Relaxed surfaces of Ag2InGaTe4 (I-4)

Miller indices refer to the conventional cell with roughly a = 6.4 Å, c = 12.5 Å. A slab's termination, or an adsorbate's site, needn't be the most stable one. Unless it was free, the lattice is the bulk crystal's, which may come from another functional.

A (101) slab (6 Ag, 3 Ga, 3 In and 12 Te atoms), relaxed in r2SCAN with the first 12 atoms held:
24
Lattice="6.4386 0 0 -3.2193 7.0294 0 0 0 30.8386" pbc="T T F"
Ga 0 1.303 11.493
Te 1.691 6.29 12.191
Ag 3.219 4.081 12.924
Te 1.556 1.933 13.536
Ag 0 6.858 14.355
Te -1.691 4.767 15.148
In 0 2.606 15.786
Te 4.882 0.384 16.543
Ga 3.219 5.384 17.217
Te 1.691 3.341 17.915
Ag 3.219 1.132 18.647
Te -1.663 6.014 19.26
Te 1.121 4.782 7.489
Ag 3.113 6.287 8.267
Ag 2.897 3.38 9.005
Te 1.656 0.793 9.479
In 0.121 5.559 9.959
Te -1.509 3.39 10.834
Ag 0.144 4.057 20.145
Te 4.896 1.851 20.764
In 3.212 6.586 21.546
Ga 2.821 2.237 22.228
Te 1.594 4.487 22.491
Te 1.821 0.298 23.516

A (101) slab (6 Ag, 3 Ga, 3 In and 12 Te atoms), relaxed in r2SCAN with the first 11 atoms held:
24
Lattice="6.4386 0 0 -3.2193 7.0294 0 0 0 30.7781" pbc="T T F"
Ag 3.219 2.778 12.131
Te 1.528 0.686 12.924
In 0 5.555 13.562
Te 4.882 3.333 14.319
Ga 0 1.303 14.993
Te 1.691 6.29 15.691
Ag 3.219 4.081 16.423
Te 1.556 1.933 17.036
Ag 0 6.858 17.854
Te -1.691 4.767 18.647
In 0 2.606 19.285
Te 1.542 3.62 7.262
Te -1.6 6.165 8.348
In 2.808 1.611 8.591
Ga 0.02 4.295 9.246
Te 5.044 2.165 10.099
Ag -3.041 6.899 10.591
Te 1.558 4.903 11.318
Te 4.906 0.343 20.008
Ga 3.294 5.378 20.784
Te 1.824 3.217 21.367
Ag 2.846 0.54 21.763
Ag -0.087 4.672 22.464
Te -2.203 6.089 23.097

A (110) slab (6 Ag, 3 Ga, 3 In and 12 Te atoms), relaxed in r2SCAN with the first 8 atoms held:
24
Lattice="7.7315 0 0 -2.3696 7.3595 0 0 0 25.8976" pbc="T T F"
Ag 0 0 11.848
Te 0.013 2.782 11.753
In 2.681 3.68 11.848
Te 2.717 6.495 11.944
Ga 3.866 0 14.125
Te 3.941 2.644 14.145
Ag -1.185 3.68 14.125
Te -0.997 6.478 14.105
Te 2.654 6.544 6.783
Te -0.052 2.885 7.397
In 7.218 0.185 7.974
Ag 2.381 4.145 7.99
Ag 1.821 7.184 9.339
Te 4.084 2.738 9.599
Ga -1.195 3.741 9.588
Te -0.977 6.381 9.62
Te 2.729 6.387 16.243
In -0.018 0.072 16.382
Te 0.168 2.887 16.462
Ag 2.993 3.524 16.652
Ag 3.536 0.458 18.006
Ga 6.119 3.904 18.052
Te -1.193 6.404 18.705
Te 4.068 2.892 19.105

A (102) slab (10 Ag, 5 Ga, 5 In and 20 Te atoms), relaxed in r2SCAN with the first 8 atoms held:
40
Lattice="6.4386 0 0 0 17.9449 0 0 0 23.5572" pbc="T T F"
Te 4.776 6.474 11.684
Ag 0 4.218 11.789
Ag 0 8.704 11.789
Te 4.911 11.031 11.799
Ga 0 13.19 11.789
Te 4.882 15.329 11.798
In 0 17.677 11.789
Te 4.747 1.983 11.873
Te 4.703 15.755 6.927
Te 4.585 11.095 7.023
Te 4.901 1.959 7.079
Te 4.608 6.503 7.363
Ag 5.911 8.913 7.907
Ag 5.745 13.417 7.897
Ga 5.972 17.674 7.903
In 6.015 4.26 8.125
Ag 3.361 1.899 9.434
In 3.287 11.072 9.418
Ag 3.465 15.301 9.366
Te 1.591 17.65 9.453
Ga 3.173 6.603 9.566
Te 1.657 8.716 9.56
Te 1.499 13.274 9.607
Te 1.83 4.281 9.67
Te 1.602 13.292 13.909
Te 1.628 4.012 14.046
In 3.176 6.31 14.014
Te 1.673 8.751 14.018
Ga 3.244 1.862 14.131
Ag 3.329 11.096 14.117
Te 1.686 17.649 14.052
Ag 3.601 15.548 14.268
Ga 6.048 8.65 15.507
Ag 5.834 17.498 15.648
Ag 5.869 4.051 15.673
In 5.923 13.194 15.673
Te 4.827 6.535 16.3
Te 4.48 1.845 16.358
Te 4.86 10.719 16.468
Te 4.667 15.277 16.789
